Relaxed point defects in Y2Zr2N3 (C2/m)

Each is one defect in a periodic cell, named by the atoms that it adds and removes. Nearby atoms may have rearranged, and its site needn't be the most stable one. Unless it was free, the lattice is the bulk crystal's, which may come from another functional.

One interstitial N atom (N31Y20Zr20), relaxed in r2SCAN with the lattice free:
71
Lattice="-4.2524 -8.4884 -5.62 11.3683 0 0.0774 -22.7367 -16.9767 -0.1547" pbc="T T T"
N -15.64 -22.073 -5.67
N -15.606 -18.673 -5.672
N -4.238 -15.285 -5.595
N -4.271 -11.885 -5.593
N -4.284 -8.491 -5.593
Y -22.897 -22.052 -4.986
Y -17.237 -23.766 -4.898
Y -17.199 -20.364 -4.936
Y -5.831 -13.594 -4.859
Y -0.193 -8.491 -4.886
Y -11.501 -18.679 -4.845
Y -5.814 -16.979 -4.842
Y -11.501 -15.279 -4.845
Y -0.16 -11.906 -4.831
Y -5.869 -10.192 -4.82
N -18.862 -18.679 -4.276
N -18.891 -22.076 -4.248
N -13.181 -20.385 -4.205
N -13.157 -16.979 -4.154
N -7.493 -15.279 -4.199
N -7.523 -11.882 -4.171
N -1.82 -10.178 -4.164
N -1.82 -6.803 -4.164
N -1.813 -13.573 -4.128
N 3.801 -8.491 -4.078
Zr -14.538 -22.092 -3.685
Zr -20.233 -20.393 -3.748
Zr -14.557 -18.681 -3.673
Zr -8.85 -16.979 -3.689
Zr -14.557 -15.277 -3.673
Zr -8.865 -13.565 -3.671
Zr -3.17 -11.866 -3.608
Zr -9.01 -10.088 -3.593
Zr -3.199 -8.491 -3.643
Zr 2.358 -6.893 -3.515
N 0.703 -8.491 -2.779
Zr -18.142 -18.681 -2.117
Zr -12.48 -16.979 -2.023
Zr -6.774 -15.277 -2.039
Zr -12.466 -13.565 -2.042
Zr -6.793 -11.866 -2.027
Zr -0.952 -10.088 -2.043
Zr -6.763 -8.491 -1.992
Zr -0.952 -6.893 -2.043
Zr 4.576 -5.115 -1.95
Zr -1.097 -3.416 -1.964
N -19.542 -16.979 -1.636
N -13.837 -18.679 -1.513
N -13.837 -15.279 -1.513
N -8.15 -13.573 -1.508
N -13.808 -11.882 -1.542
N -8.142 -10.178 -1.471
N -2.395 -8.491 -1.48
N -2.439 -5.099 -1.465
N 3.226 -6.803 -1.394
N 3.219 -3.409 -1.43
Y -15.517 -16.979 -0.871
Y -9.83 -15.279 -0.868
Y -15.5 -13.594 -0.854
Y -9.802 -11.906 -0.804
Y -4.093 -10.192 -0.815
Y -4.093 -6.789 -0.815
Y 1.539 -1.702 -0.79
Y -9.769 -8.491 -0.749
Y 1.566 -5.075 -0.727
Y 7.237 -3.387 -0.699
N -17.093 -15.285 -0.118
N -5.691 -11.885 -0.042
N -5.678 -8.491 -0.042
N -5.691 -5.096 -0.042
N 5.644 -1.696 0.037
